Relaxed surfaces of RbLa3Hf4Te2Ta2O24 (P-3)

Miller indices refer to the conventional cell with roughly a = 5.4 Å, c = 21.6 Å. A slab's termination, or an adsorbate's site, needn't be the most stable one. Unless it was free, the lattice is the bulk crystal's, which may come from another functional.

A (10-14) slab (12 Hf, 9 La, 72 O, 3 Rb, 6 Ta and 6 Te atoms), relaxed in r2SCAN with the first 36 atoms held:
108
Lattice="5.3958 0 0 0 28.5384 0 0 0 25.9398" pbc="T T F"
O 1.6 8.929 11.481
O 4.448 1.979 11.715
O 0.631 11.623 11.709
O 3.416 4.827 11.787
O 1.657 23.64 11.85
Te 0 9.871 12.115
O 3.378 19.56 12.131
O 0.707 26.369 12.059
O 4.452 16.636 12.17
Hf 2.698 2.943 12.294
O 4.477 8.157 12.372
Ta 0 24.557 12.476
O 1.655 1.177 12.641
Hf 2.698 17.556 12.592
La 0 5.894 12.79
O 4.457 22.826 12.79
O 3.821 10.552 12.944
Rb 2.698 13.236 12.97
O 1.575 15.919 12.996
La 2.698 27.505 12.97
La 0 20.578 13.149
O 0.939 3.646 13.15
Hf 2.698 8.916 13.348
O 3.741 25.294 13.299
Ta 0 1.915 13.464
O 0.919 18.314 13.568
Hf 2.698 23.528 13.646
O 2.017 6.912 13.809
O 0.944 9.836 13.77
Te 0 16.6 13.825
O 4.689 0.102 13.881
O 3.739 2.831 14.089
O 4.765 14.849 14.231
O 1.98 21.645 14.153
O 0.948 24.492 14.224
O 3.796 17.542 14.459
O 2.731 13.732 7.078
O 1.64 4.906 8.307
O 3.922 11.363 8.28
O 0.879 7.831 8.353
O 4.257 26.618 8.433
O 3.54 0.83 8.506
Te 2.554 12.707 8.522
O 1.818 19.739 8.635
O 1.441 11.123 8.734
O 0.789 22.58 8.747
Hf 0.16 6.146 8.933
O 4.408 4.2 9.091
Ta 2.904 27.759 9.136
La 2.6 8.97 9.229
Hf 0.205 20.809 9.249
O 1.834 25.896 9.241
O 1.022 13.527 9.34
O 4.412 19.04 9.407
La 5.344 2.018 9.532
O 3.627 6.672 9.476
Rb 5.376 16.237 9.455
O 1.06 28.353 9.617
La 2.568 23.627 9.668
Ta 2.772 4.893 9.824
Hf 5.226 11.932 9.808
O 3.619 13.212 10.028
O 3.678 21.391 10.004
Hf 0.106 26.502 10.009
Te 2.827 19.621 10.237
O 2.032 3.083 10.352
O 4.648 9.944 10.359
O 1.083 5.92 10.642
O 2.174 17.874 10.64
O 4.714 24.685 10.623
O 3.758 27.678 10.787
O 1.186 20.585 10.972
O 4.209 5.886 14.968
O 1.637 27.332 15.153
O 0.681 1.787 15.317
O 3.222 8.597 15.3
O 4.313 20.551 15.298
O 0.748 16.527 15.581
O 3.364 23.388 15.587
Te 2.569 6.851 15.703
O 1.718 5.081 15.936
O 1.777 13.259 15.912
Hf 5.289 28.508 15.931
Hf 0.17 14.539 16.132
Ta 2.624 21.579 16.116
La 2.827 2.845 16.272
O 4.335 26.656 16.323
La 0.052 24.453 16.408
O 0.983 7.432 16.533
Rb 0.019 10.234 16.485
O 1.769 19.799 16.463
O 4.374 12.945 16.599
O 3.562 0.575 16.699
Hf 5.191 5.662 16.691
La 2.796 17.501 16.71
O 0.988 22.272 16.849
Ta 2.492 27.251 16.804
Hf 5.236 20.326 17.007
O 4.607 3.891 17.193
O 3.955 15.349 17.206
O 3.578 6.733 17.305
Te 2.842 13.764 17.418
O 1.856 25.641 17.433
O 1.139 28.392 17.507
O 4.517 18.641 17.586
O 3.755 21.565 17.633
O 1.474 15.109 17.66
O 2.665 12.739 18.862
